Relaxed surfaces of Cu3N6Ba10La2O6 (Immm)

Miller indices refer to the conventional cell with roughly a = 3.9 Å, b = 12.0 Å, c = 23.4 Å. A slab's termination, or an adsorbate's site, needn't be the most stable one. Unless it was free, the lattice is the bulk crystal's, which may come from another functional.

A (130) slab with Ba20Cu2La4N4O12 beyond the crystal's formula (Ba50Cu11La10N22O30, net moment 0.3 μB), relaxed in r2SCAN:
123
Lattice="14.3562 0 0 -4.2737 13.7053 0 0 0 27.6159" pbc="T T F"
Ba 12.4 5.975 6.93
Ba 2.013 13.616 6.93
Ba 5.006 3.307 8.045
Ba 1.667 5.764 8.045
Ba 8.424 8.172 8.087
Ba 5.294 10.475 8.087
Ba 12.777 1.128 8.205
O 7.245 1.861 8.239
O -0.38 7.471 8.239
Ba -2.727 12.533 8.205
Ba 8.922 3.959 8.262
O 10.639 6.813 8.331
Ba 1.124 9.696 8.262
N 9.973 10.386 8.336
Cu 8.463 11.503 8.263
O 3.337 12.185 8.331
N 6.946 12.613 8.336
La 9.342 0.266 8.648
La -2.528 8.998 8.648
O 10.591 2.27 8.752
O -0.986 10.786 8.752
N 4.863 3.464 10.52
Cu 3.371 4.582 10.543
N 1.86 5.674 10.52
N 8.197 7.997 10.707
Cu 6.679 9.079 10.738
N 5.194 10.206 10.707
Cu 0.028 0.038 10.913
N 12.864 1.148 10.927
O 8.777 4.052 10.867
O 1.255 9.586 10.867
N -2.734 12.622 10.927
O 9.265 0.45 10.994
Ba 3.152 1.2 11.036
Ba 6.915 1.915 11.006
Ba 0.207 3.367 11.036
Ba 6.553 5.742 10.964
Ba 10.302 6.402 11.006
Ba -0.23 7.171 11.006
Ba 3.531 7.966 10.964
O -2.329 8.979 10.994
Ba 3.045 11.741 11.006
La 10.954 2.57 11.164
Ba 9.755 10.38 11.17
La -0.808 11.222 11.164
Ba 7.006 12.403 11.17
O 12.318 4.609 11.429
O 0.733 13.132 11.429
N 6.512 5.723 13.606
Cu 5.026 6.832 13.607
N 3.525 7.921 13.606
O 10.927 2.705 13.701
Ba 4.739 3.502 13.733
Ba 1.932 5.567 13.733
O -0.671 11.237 13.701
Ba 9.044 0.277 13.832
N 3.163 1.135 13.808
Cu 1.652 2.246 13.808
N 0.142 3.358 13.808
Ba 8.617 4.216 13.784
La 12.526 4.808 13.808
O 10.398 6.374 13.808
Ba 8.163 8.018 13.808
Ba -2.428 8.716 13.832
Ba 1.459 9.481 13.784
Ba 5.224 10.18 13.808
O 2.99 11.824 13.808
La 0.862 13.389 13.808
Ba 12.922 0.991 13.883
O 6.734 1.788 13.915
O -0.298 6.961 13.915
Ba -2.901 12.631 13.883
N 9.862 10.277 14.01
Cu 8.361 11.366 14.009
N 6.875 12.474 14.01
O 12.654 5.066 16.187
O 1.069 13.588 16.187
Ba 6.382 5.795 16.446
Ba 3.632 7.817 16.446
La 6.707 1.923 16.452
La -0.161 6.975 16.452
Ba 3.098 1.125 16.58
Ba 10.746 2.577 16.61
Ba 0.152 3.292 16.58
O 8.396 4.042 16.621
Ba 10.342 6.457 16.61
O 1.36 9.218 16.621
Ba -0.739 11.026 16.61
Ba 3.085 11.795 16.61
O 8.884 0.441 16.749
N 4.797 3.344 16.688
Cu 3.277 4.455 16.703
N 1.765 5.575 16.688
O -2.224 8.612 16.749
Ba 9.856 10.232 16.652
Ba 6.834 12.455 16.652
N 8.193 7.991 16.909
Cu 6.708 9.118 16.878
N 5.19 10.2 16.909
N 12.798 1.028 17.096
N -2.828 12.524 17.096
Cu 10.017 13.616 17.073
O 7.07 2.222 18.864
O 0.017 7.411 18.864
La 8.319 4.227 18.968
La 1.559 9.2 18.968
N 6.441 5.585 19.28
O 10.05 6.013 19.284
N 3.414 7.812 19.28
O 2.748 11.384 19.284
Ba 8.739 0.533 19.354
O 10.416 2.631 19.377
Ba 4.884 3.364 19.411
Ba 1.758 5.665 19.411
Cu 4.925 6.694 19.353
Ba -2.093 8.502 19.354
O -0.589 10.727 19.377
Ba 8.093 7.723 19.529
Ba 4.963 10.025 19.529
Ba 12.655 1.185 19.571
Ba -2.636 12.434 19.571
Ba 11.374 4.581 20.686
Ba 0.988 12.222 20.686

A (130) slab with Ba18Cu4La4N4O12 beyond the crystal's formula (Ba48Cu13La10N22O30, net moment 2.2 μB), relaxed in r2SCAN:
123
Lattice="14.3562 0 0 -4.2737 13.7053 0 0 0 27.6159" pbc="T T F"
Cu 1.488 2.454 8.021
Ba 5.011 2.84 8.004
Ba 1.713 5.997 7.981
Ba 8.478 8.146 8.091
Ba 12.718 1.006 8.166
Ba 5.365 10.424 8.193
Cu 8.457 11.456 8.24
Ba -2.766 12.48 8.221
N 9.981 10.316 8.313
Ba 1.429 10.474 8.261
N 6.911 12.585 8.294
Ba 8.746 4.068 8.406
Ba 12.367 5.059 8.357
La 9.099 0.283 8.488
O 7.401 2.019 8.483
O 10.583 6.772 8.457
O -0.584 7.143 8.522
O 3.501 12.066 8.525
O 10.692 2.53 8.627
La -2.365 8.846 8.574
O -0.971 10.801 8.723
Cu 3.386 4.528 10.447
N 4.858 3.381 10.469
N 1.929 5.68 10.491
N 8.15 7.954 10.702
O 9.262 0.487 10.84
Cu 6.676 9.051 10.805
O 1.347 9.764 10.847
Cu 0.019 0.023 10.91
N 12.858 1.143 10.892
O -2.291 8.958 10.944
N 5.228 10.21 10.863
Ba 0.291 3.346 10.98
O 8.727 4.062 10.987
O 12.341 4.636 11.021
Ba 6.451 5.71 10.974
Ba -0.04 7.329 11.038
Ba 3.539 8.041 10.96
N -2.748 12.599 10.953
Ba 3.139 1.185 11.084
Ba 6.905 1.908 11.079
La 10.929 2.534 11.072
Ba 10.225 6.469 11.099
Ba 9.776 10.356 11.107
Ba 3.144 11.832 11.148
Ba 6.987 12.438 11.106
La -0.808 11.216 11.172
O 0.736 13.151 11.561
O 10.981 2.783 13.583
N 6.484 5.691 13.625
Cu 5.01 6.826 13.632
N 3.521 7.943 13.627
N 0.153 3.376 13.742
Ba 8.608 4.209 13.743
La 12.573 4.823 13.713
Ba 1.966 5.582 13.717
O -0.687 11.229 13.695
Ba 12.928 1.023 13.811
Cu 1.652 2.246 13.808
Ba 4.733 3.469 13.805
O 10.41 6.341 13.761
Ba 8.119 8.024 13.814
Ba -2.443 8.689 13.79
Ba 1.474 9.508 13.826
Ba 5.268 10.173 13.802
Ba 9.053 0.284 13.873
N 3.151 1.116 13.874
O -0.282 6.968 13.921
O 2.977 11.857 13.855
Ba -2.935 12.615 13.898
La 0.814 13.374 13.903
O 6.68 1.709 14.033
N 9.867 10.255 13.989
Cu 8.377 11.371 13.984
N 6.903 12.506 13.991
O 12.651 5.047 16.055
La -0.161 6.981 16.444
La 6.732 1.958 16.544
Ba 10.756 2.584 16.537
Ba 0.166 3.307 16.532
Ba 6.4 5.76 16.509
Ba 10.243 6.365 16.468
Ba 3.611 7.841 16.509
Ba 3.162 11.729 16.517
O 8.934 0.43 16.629
Ba 3.014 1.146 16.636
Ba -0.928 10.868 16.578
Ba 6.937 12.488 16.642
O 1.046 13.562 16.595
N 4.803 3.349 16.724
Cu 3.286 4.469 16.706
N 1.779 5.598 16.663
O 1.322 9.24 16.672
Ba 9.849 10.156 16.656
O 8.398 4.005 16.775
N 8.159 7.988 16.753
O -2.316 8.434 16.768
Cu 6.712 9.146 16.811
N 5.237 10.243 16.914
N 12.803 1.111 17.146
N -2.898 12.518 17.124
Cu 10.002 13.669 17.169
O 0.002 7.396 18.893
O 6.969 1.963 18.989
La 1.396 9.352 19.041
O 10.26 2.474 19.133
La 8.562 4.209 19.128
O 9.886 6.131 19.091
O -0.385 11.055 19.093
Ba 8.915 0.424 19.21
O 2.804 11.425 19.159
N 6.476 5.613 19.322
N 3.406 7.882 19.303
Ba 1.02 13.138 19.259
Ba 4.943 3.486 19.45
Ba 1.797 5.718 19.395
Cu 4.93 6.742 19.376
Ba -2.398 7.723 19.354
Ba 8.022 7.774 19.423
Ba 4.91 10.051 19.525
Ba 12.65 1.652 19.612
Cu 1.817 2.038 19.594
Ba -2.682 12.201 19.635

A (130) slab with Ba18Cu4La4N4O12 beyond the crystal's formula (Ba48Cu13La10N22O30, net moment 2.2 μB), relaxed in r2SCAN:
123
Lattice="14.3562 0 0 -4.2737 13.7053 0 0 0 27.6159" pbc="T T F"
Cu 1.422 2.509 7.99
Ba 5.024 2.832 7.989
Ba 1.731 5.988 7.996
Ba 8.486 8.137 8.085
Ba 12.713 0.997 8.164
Ba 5.372 10.416 8.199
Cu 8.468 11.446 8.241
Ba -2.758 12.484 8.214
N 9.998 10.308 8.31
Ba 1.426 10.49 8.254
N 6.92 12.568 8.299
Ba 8.754 4.068 8.394
Ba 12.382 5.053 8.36
La 9.099 0.279 8.487
O 7.415 2.017 8.486
O 10.593 6.76 8.46
O -0.567 7.133 8.51
O 3.51 12.059 8.528
O 10.698 2.523 8.624
La -2.364 8.845 8.573
O -0.972 10.795 8.726
N 4.857 3.377 10.47
Cu 3.389 4.526 10.453
N 1.932 5.68 10.495
N 8.154 7.954 10.697
O 9.265 0.484 10.838
Cu 6.68 9.049 10.809
O 1.35 9.765 10.84
Cu 0.02 0.025 10.908
N 12.858 1.142 10.893
O -2.29 8.956 10.946
N 5.232 10.207 10.873
N -2.748 12.601 10.949
Ba 0.29 3.345 10.988
O 8.729 4.062 10.986
O 12.346 4.636 11.013
Ba 6.454 5.705 10.965
Ba -0.038 7.333 11.035
Ba 3.541 8.044 10.967
Ba 3.141 1.185 11.074
Ba 6.905 1.907 11.074
La 10.928 2.534 11.069
Ba 10.226 6.465 11.097
Ba 9.778 10.356 11.101
Ba 3.145 11.83 11.15
Ba 6.988 12.437 11.11
La -0.808 11.216 11.17
O 0.735 13.144 11.564
O 10.98 2.784 13.581
N 6.484 5.693 13.621
Cu 5.01 6.826 13.63
N 3.519 7.942 13.628
N 0.152 3.375 13.75
Ba 8.607 4.207 13.741
La 12.573 4.824 13.716
Ba 1.966 5.581 13.721
O -0.688 11.227 13.698
Ba 12.925 1.024 13.816
Cu 1.652 2.246 13.808
Ba 4.736 3.468 13.8
O 10.411 6.341 13.76
Ba 8.12 8.023 13.809
Ba -2.442 8.69 13.786
Ba 1.473 9.508 13.83
Ba 5.268 10.175 13.807
Ba 9.054 0.285 13.875
N 3.153 1.117 13.866
O -0.281 6.97 13.918
O 2.977 11.857 13.856
Ba -2.935 12.617 13.895
La 0.814 13.373 13.9
O 6.681 1.709 14.035
N 9.868 10.256 13.988
Cu 8.378 11.372 13.986
N 6.903 12.505 13.995
O 12.652 5.054 16.052
La -0.161 6.981 16.446
La 6.732 1.959 16.547
Ba 10.756 2.585 16.542
Ba 0.163 3.307 16.542
Ba 6.4 5.761 16.506
Ba 10.242 6.367 16.466
Ba 3.609 7.842 16.514
Ba 3.161 11.733 16.519
O 8.932 0.431 16.63
Ba 3.015 1.147 16.627
Ba 9.846 10.154 16.649
Ba -0.931 10.865 16.581
O 1.042 13.561 16.603
N 4.803 3.35 16.723
Cu 3.285 4.468 16.708
N 1.779 5.596 16.667
N 8.155 7.991 16.743
O 1.321 9.241 16.67
Ba 6.933 12.493 16.65
O 8.396 4.008 16.778
O -2.319 8.433 16.776
Cu 6.708 9.148 16.807
N 5.233 10.244 16.918
N 12.804 1.115 17.146
N -2.901 12.517 17.121
Cu 9.998 13.672 17.163
O 0.003 7.403 18.89
O 6.963 1.969 18.992
La 1.395 9.353 19.042
O 10.246 2.475 19.129
La 8.562 4.213 19.129
O 9.878 6.139 19.088
O -0.402 11.065 19.105
Ba 8.907 0.424 19.222
O 2.795 11.438 19.156
N 6.467 5.629 19.317
N 3.389 7.89 19.306
Ba 1.005 13.145 19.256
Ba 1.789 5.714 19.402
Cu 4.919 6.752 19.375
Ba -2.395 7.707 19.361
Ba 8.015 7.781 19.417
Ba 4.948 3.495 19.452
Ba 4.902 10.06 19.531
Ba 12.637 1.66 19.627
Cu 1.882 1.984 19.626
Ba -2.7 12.21 19.62

A (130) slab with Ba18Cu4La4N4O12 beyond the crystal's formula (Ba48Cu13La10N22O30, net moment 2.2 μB), relaxed in r2SCAN:
123
Lattice="14.3562 0 0 -4.2737 13.7053 0 0 0 27.6159" pbc="T T F"
Ba 5.027 2.981 8.026
Ba 1.724 6.064 7.969
Cu 5.311 6.474 7.992
Ba 12.648 1.009 8.123
Ba 8.42 8.141 8.138
Ba 5.333 10.395 8.188
Cu 8.416 11.462 8.235
Ba -2.806 12.457 8.216
N 9.946 10.336 8.322
Ba 1.39 10.465 8.263
N 6.868 12.597 8.275
Ba 8.733 4.1 8.399
Ba 12.357 5.085 8.357
La 9.054 0.277 8.48
O 7.377 2.058 8.483
O 10.557 6.765 8.456
O -0.604 7.183 8.517
O 3.463 12.06 8.518
O 10.675 2.545 8.627
La -2.404 8.848 8.582
O -1.01 10.807 8.722
N 4.832 3.385 10.517
Cu 3.376 4.55 10.463
N 1.895 5.675 10.472
O 9.239 0.487 10.829
N 12.859 1.159 10.846
N 8.17 7.979 10.767
Cu 6.681 9.066 10.829
O 1.324 9.773 10.829
Cu 0.016 0.042 10.881
Ba 3.573 8.013 10.916
N 5.223 10.213 10.852
N -2.752 12.619 10.94
Ba 0.284 3.357 10.975
O 8.746 4.061 10.988
O 12.357 4.64 11.029
Ba 6.469 5.715 10.995
Ba -0.045 7.346 11.034
O -2.309 8.965 10.95
Ba 3.15 1.185 11.123
Ba 6.899 1.915 11.08
La 10.917 2.542 11.058
Ba 10.233 6.479 11.113
Ba 9.76 10.366 11.127
Ba 3.129 11.819 11.142
Ba 6.97 12.441 11.083
La -0.829 11.217 11.175
O 0.722 13.153 11.566
O 10.982 2.787 13.577
Cu 5.011 6.819 13.638
N 3.517 7.93 13.607
N 0.154 3.376 13.724
La 12.568 4.831 13.703
Ba 1.971 5.584 13.702
N 6.486 5.688 13.667
O -0.695 11.221 13.696
Ba 12.92 1.021 13.797
Cu 1.652 2.246 13.808
Ba 4.741 3.472 13.819
Ba 8.613 4.21 13.757
O 10.42 6.334 13.769
Ba 8.122 8.029 13.829
Ba -2.447 8.701 13.814
Ba 1.478 9.496 13.802
Ba 5.266 10.168 13.787
O 2.967 11.864 13.847
Ba 9.048 0.282 13.859
N 3.15 1.116 13.892
O -0.274 6.977 13.92
N 6.902 12.51 13.949
Ba -2.94 12.614 13.914
La 0.82 13.366 13.913
O 6.679 1.705 14.039
N 9.87 10.268 14.009
Cu 8.376 11.379 13.978
O 12.665 5.044 16.049
La -0.14 6.98 16.441
Ba 10.762 2.577 16.536
Ba 0.155 3.307 16.493
Ba 6.418 5.757 16.533
Ba 10.258 6.379 16.474
Ba 3.628 7.832 16.488
Ba 3.155 11.719 16.503
O 8.915 0.432 16.627
Ba 3.021 1.136 16.641
La 6.744 1.95 16.558
Ba -0.924 10.852 16.581
Ba 6.918 12.482 16.621
O 1.03 13.558 16.587
Cu 3.289 4.45 16.735
N 1.783 5.579 16.675
O 1.34 9.233 16.665
Ba 9.815 10.184 16.7
N 4.802 3.333 16.77
O 8.422 4.005 16.787
N 8.164 7.984 16.764
O -2.293 8.425 16.787
Cu 6.706 9.132 16.787
N 5.217 10.218 16.849
N 12.829 1.108 17.099
N -2.864 12.523 17.144
Cu 10.012 13.648 17.153
O 0.041 7.391 18.894
O 6.986 1.947 18.988
La 1.435 9.35 19.034
O 10.284 2.434 19.133
La 8.607 4.216 19.136
O 9.924 6.137 19.098
O -0.365 11.014 19.099
Ba 8.928 0.393 19.217
O 2.83 11.433 19.16
N 6.519 5.6 19.341
N 3.441 7.861 19.294
Ba 1.03 13.112 19.258
Ba 1.837 5.74 19.4
Cu 4.972 6.736 19.381
Ba -2.359 7.732 19.352
Ba 8.054 7.802 19.428
Ba 5.013 3.483 19.493
Ba 4.967 10.056 19.478
Ba 12.634 1.511 19.59
Cu 8.076 11.724 19.624
Ba -2.693 12.133 19.647

A (130) slab with Ba18Cu2La4N6O12 beyond the crystal's formula (Ba48Cu11La10N24O30, net moment 0.8 μB), relaxed in r2SCAN:
123
Lattice="14.3562 0 0 -4.2737 13.7053 0 0 0 27.6159" pbc="T T F"
Ba 12.341 5.094 7.676
Ba 5.206 2.919 7.911
Ba 1.638 5.417 8.045
Ba 5.325 10.612 8.042
Ba 8.331 8.196 8.136
Ba -2.825 12.368 8.141
Ba 12.941 1.358 8.164
Ba 1.014 9.539 8.214
Cu 8.45 11.545 8.202
N 6.977 12.694 8.237
N -0.15 3.783 8.343
O -0.467 7.463 8.324
N 9.928 10.321 8.301
La 9.245 0.501 8.391
Ba 8.839 4.3 8.434
O 7.484 2.2 8.478
O 3.726 12.34 8.465
O 10.773 2.75 8.581
O 10.43 6.785 8.555
La -2.573 8.789 8.608
O -1.068 10.687 8.691
N 4.873 3.398 10.364
Cu 3.436 4.539 10.565
N 1.961 5.664 10.733
N 8.095 8 10.718
O 9.352 0.692 10.806
Cu 6.601 9.087 10.766
O 1.216 9.587 10.784
N 5.149 10.219 10.762
Ba 2.964 11.801 10.832
N -2.797 12.603 10.832
Cu -0.009 0.028 10.879
Ba 0.244 3.387 10.915
Ba -0.263 7.034 10.937
Ba 3.445 7.994 10.928
Ba 3.157 1.153 10.995
N 12.848 1.174 10.952
Ba 6.999 2.014 11.034
O 8.754 4.139 11.048
Ba 6.488 5.754 11.031
O -2.392 8.926 10.992
Ba 6.915 12.559 10.982
La 10.982 2.69 11.056
Ba 9.681 10.363 11.141
La -0.884 11.147 11.109
Ba 10.22 6.523 11.181
O 12.359 4.782 11.431
O 0.635 13.056 11.401
O 10.958 2.774 13.613
N 3.529 7.945 13.635
Ba 5.217 10.214 13.594
N 3.161 1.139 13.661
Ba 1.934 5.582 13.673
N 6.479 5.703 13.664
Cu 5.016 6.832 13.651
O -0.732 11.17 13.658
O 3.014 11.885 13.658
Ba 9.025 0.272 13.763
Ba 12.896 1.051 13.762
Cu 1.652 2.246 13.808
La 12.548 4.828 13.84
Ba 1.435 9.472 13.75
La 0.84 13.369 13.776
Ba 4.765 3.441 13.854
Ba 8.636 4.22 13.853
Ba -2.404 8.726 13.866
Ba -2.903 12.615 13.943
O 6.703 1.718 14.002
N 0.144 3.354 13.955
O 10.374 6.313 13.958
O -0.237 7.028 13.958
Ba 8.17 7.983 14.022
N 9.859 10.253 13.98
Cu 8.371 11.366 13.965
N 6.909 12.495 13.952
O -1.604 5.141 16.214
O 1.028 13.416 16.185
Ba 3.167 11.674 16.435
La -0.085 7.051 16.507
Ba 3.706 7.835 16.475
O 8.907 0.353 16.568
La 6.679 1.803 16.56
Ba 10.662 2.478 16.582
Ba 0.148 3.34 16.621
Ba 6.472 5.638 16.634
O 1.424 9.272 16.623
Ba 6.9 12.443 16.585
Ba 3.06 1.106 16.701
N 4.813 3.319 16.664
Cu 3.314 4.465 16.737
Ba 9.942 10.204 16.688
Ba -0.706 11.163 16.679
O 8.309 3.8 16.81
N 1.828 5.595 16.784
Ba 10.423 6.396 16.784
O -2.185 8.611 16.832
N 8.238 7.978 16.854
Cu 6.787 9.11 16.85
N 5.292 10.197 16.897
N -2.93 12.533 16.883
Cu 9.951 13.659 17.051
N 12.788 1.095 17.252
O 0.099 7.51 18.925
O 6.888 1.742 19.035
La 1.604 9.408 19.008
O 10.177 2.293 19.138
O 2.957 11.412 19.061
Ba 8.822 0.192 19.182
La 8.416 3.992 19.225
O 9.661 5.858 19.151
N 3.454 0.709 19.273
N 3.46 7.876 19.314
O -0.502 10.734 19.292
N 6.41 5.503 19.379
Cu 4.937 6.652 19.414
Ba -1.983 8.659 19.402
Ba 4.72 3.134 19.452
Ba 1.856 5.83 19.474
Ba 5.056 10.002 19.48
Ba 8.062 7.586 19.574
Ba -2.607 12.78 19.571
Ba 12.455 1.573 19.705
Ba 1.046 13.103 19.94

A (130) slab with Ba18Cu2La4N6O12 beyond the crystal's formula (Ba48Cu11La10N24O30, net moment 0.3 μB), relaxed in r2SCAN:
123
Lattice="14.3562 0 0 -4.2737 13.7053 0 0 0 27.6159" pbc="T T F"
Ba 8.961 3.963 7.551
Ba 5.407 3.681 7.927
Ba 1.657 6.069 7.946
Ba 12.643 0.993 8.143
Ba 5.356 10.32 8.148
O 7.541 1.998 8.23
Ba 8.283 7.778 8.154
Cu 8.423 11.44 8.162
Ba -2.809 12.437 8.197
N 6.831 12.544 8.175
La 8.965 0.107 8.34
N 7.166 5.389 8.314
Ba 1.328 10.141 8.291
N 9.982 10.391 8.293
Ba 12.477 5.082 8.48
O 10.686 6.743 8.456
O -0.426 7.397 8.469
O 3.417 11.913 8.454
La -2.455 8.843 8.551
O 11.055 2.853 8.698
O -0.991 10.816 8.683
N 1.819 5.664 10.396
N 4.794 3.467 10.545
Cu 3.322 4.557 10.455
O 9.231 0.458 10.657
N 12.876 1.123 10.841
Ba 7.006 2.013 10.811
N 5.18 10.142 10.761
Cu 0.037 0.039 10.867
Ba 6.618 5.626 10.9
N 8.179 8.006 10.895
O -2.304 8.985 10.925
Cu 6.673 9.052 10.852
O 1.323 9.7 10.852
N -2.719 12.637 10.911
Ba 3.255 1.173 11.032
La 10.892 2.561 11.024
Ba 10.109 6.283 11.04
Ba 3.59 7.927 11.01
Ba 6.944 12.436 11.003
Ba 0.281 3.334 11.067
O 12.423 4.716 11.134
Ba -0.082 7.322 11.075
Ba 9.739 10.314 11.063
La -0.818 11.187 11.142
Ba 3.109 11.754 11.088
O 8.805 3.851 11.385
O 0.733 13.106 11.509
O 11.043 2.826 13.622
N 3.507 7.894 13.618
O -0.732 11.167 13.639
Ba 9.017 0.339 13.709
Ba 4.818 3.473 13.717
La 12.514 4.817 13.746
O 10.437 6.338 13.748
Cu 5.033 6.805 13.703
Ba -2.462 8.691 13.749
N 3.155 1.131 13.826
Cu 1.652 2.246 13.808
N 0.149 3.361 13.79
Ba 1.953 5.583 13.824
N 6.513 5.711 13.841
Ba 8.144 7.985 13.778
Ba 5.243 10.213 13.838
N 6.874 12.487 13.775
Ba -2.922 12.614 13.792
Ba 12.843 1.019 13.898
Ba 8.644 4.153 13.907
Ba 1.493 9.506 13.867
Cu 8.354 11.392 13.912
O 2.951 11.86 13.868
La 0.873 13.381 13.87
O 6.618 1.667 13.994
O -0.237 7.03 13.977
N 9.88 10.303 13.998
O 12.654 5.092 16.106
O 8.856 0.641 16.231
Ba 3.024 1.158 16.549
Ba 10.278 6.443 16.528
La -0.151 7.01 16.474
Ba -0.887 10.875 16.541
O 0.964 13.481 16.482
La 6.769 1.931 16.592
Ba 0.05 3.319 16.584
Ba 6.444 5.761 16.613
Ba 3.649 7.883 16.553
Ba 9.798 10.271 16.606
Ba 3.278 11.914 16.576
Cu 3.268 4.453 16.749
N 1.75 5.561 16.705
O 1.335 9.213 16.691
N 5.208 10.192 16.721
Ba 6.769 12.572 16.716
Ba 10.655 2.479 16.805
N 4.785 3.369 16.774
O -2.292 8.497 16.764
Cu 6.715 9.146 16.764
N 8.207 8.056 16.855
O 8.43 4.034 16.959
N 12.867 1.025 17.071
N -2.788 12.533 17.22
Cu 10.066 13.641 17.161
O 6.606 1.64 18.918
O 0.022 7.382 18.933
La 1.486 9.354 19.065
O -0.543 10.8 19.147
Ba 0.91 13.115 19.136
O 9.97 6.284 19.162
O 2.701 11.454 19.16
La 8.696 4.385 19.276
N 3.405 7.807 19.323
Ba -2.297 8.057 19.324
N 6.221 12.808 19.302
O 10.12 2.494 19.386
N 6.556 5.654 19.441
Ba 1.84 5.761 19.418
Ba 5.018 3.499 19.473
Cu 4.964 6.757 19.454
Ba 8.031 7.878 19.468
Ba 5.104 10.42 19.461
Ba 12.254 0.812 19.689
Ba -2.626 12.128 19.67
Ba 8.7 0.53 20.065

A (130) slab with Ba10Cu3La2N4O6 beyond the crystal's formula (Ba40Cu12La8N22O24, net moment 2 μB), relaxed in r2SCAN:
106
Lattice="14.3562 0 0 -4.2737 13.7053 0 0 0 24.7805" pbc="T T F"
Cu 5.169 6.734 7.883
Ba 1.637 5.584 8.034
Ba 12.879 1.127 8.108
Cu 1.685 2.308 8.133
Ba 4.924 3.363 8.087
Ba 5.286 10.456 8.092
Ba -2.688 12.581 8.093
N 3.155 1.189 8.199
N 0.178 3.442 8.185
Ba 8.572 4.062 8.241
N 6.597 5.734 8.236
Ba 8.297 8.025 8.2
Cu 8.427 11.451 8.212
Ba 1.029 13.426 8.229
Ba 12.422 4.893 8.256
Ba 1.218 9.406 8.33
N 9.943 10.325 8.301
N 6.871 12.574 8.253
O 7.145 1.816 8.431
O -0.376 7.416 8.424
La 9.241 0.321 8.453
O 10.585 6.884 8.516
La -2.511 8.874 8.473
O 3.447 12.196 8.468
O 10.76 2.542 8.614
O -0.71 10.943 8.583
Cu 3.39 4.6 10.709
N 1.899 5.704 10.652
N 5.214 10.167 10.711
O 9.338 0.517 10.796
N 12.866 1.095 10.85
N 4.868 3.471 10.805
O -2.286 9.044 10.811
O 1.33 9.538 10.828
Cu -4.255 13.683 10.847
Ba 3.105 1.25 10.937
Ba 0.287 3.311 10.948
O 8.762 4.07 10.886
Ba 6.506 5.735 10.946
Cu 6.696 9.093 10.873
N -2.729 12.562 10.873
Ba 6.933 1.954 11.043
La 10.944 2.543 11.004
Ba -0.19 7.165 11.041
Ba 3.598 7.898 11.041
N 8.207 8.028 11.019
Ba 9.8 10.392 11.049
La -0.816 11.218 11.023
Ba 3.13 11.7 11.018
O 12.361 4.649 11.132
Ba 10.245 6.431 11.068
Ba 6.994 12.433 11.053
O 0.781 13.162 11.102
O -0.626 11.302 13.648
Ba 9.076 0.292 13.737
O 10.954 2.79 13.678
Ba 4.741 3.518 13.727
Ba 1.935 5.559 13.732
Ba 8.136 8.053 13.739
Ba -2.431 8.786 13.74
Ba 1.489 9.521 13.713
Ba 12.903 0.996 13.843
Ba 8.605 4.252 13.763
La 12.551 4.734 13.757
N 3.527 7.924 13.761
Ba 5.229 10.217 13.834
Ba -2.908 12.64 13.832
La 0.791 13.408 13.776
N 3.143 1.151 13.931
Cu 1.634 2.268 13.933
N 0.107 3.389 13.908
Cu 5.039 6.859 13.907
O 2.972 11.882 13.895
O 6.671 1.729 13.985
O 10.404 6.413 13.952
O -0.335 6.908 13.97
N 6.867 12.481 13.976
N 6.521 5.784 14.07
N 9.836 10.247 14.129
Cu 8.345 11.352 14.071
O 12.445 5.008 16.197
O 0.974 13.409 16.166
O 8.864 0.43 16.349
La 6.768 1.925 16.328
O 8.288 3.756 16.313
La -0.11 7.078 16.308
O 1.149 9.067 16.265
O -2.245 8.535 16.357
N 4.863 3.378 16.527
N 1.792 5.627 16.479
Ba 10.517 6.546 16.451
N 5.138 10.218 16.545
Ba -0.687 11.059 16.525
Ba 3.163 11.889 16.54
N 12.854 1.058 16.581
Ba 10.706 2.526 16.551
Cu 3.308 4.501 16.568
Ba 3.438 7.926 16.581
N -2.799 12.509 16.596
Cu 10.05 13.643 16.647
Ba 3.129 1.119 16.673
Ba 0.067 3.37 16.688
Ba 6.449 5.495 16.689
Ba 10.098 10.367 16.746
Ba 6.811 12.588 16.694
Cu 6.566 9.217 16.897
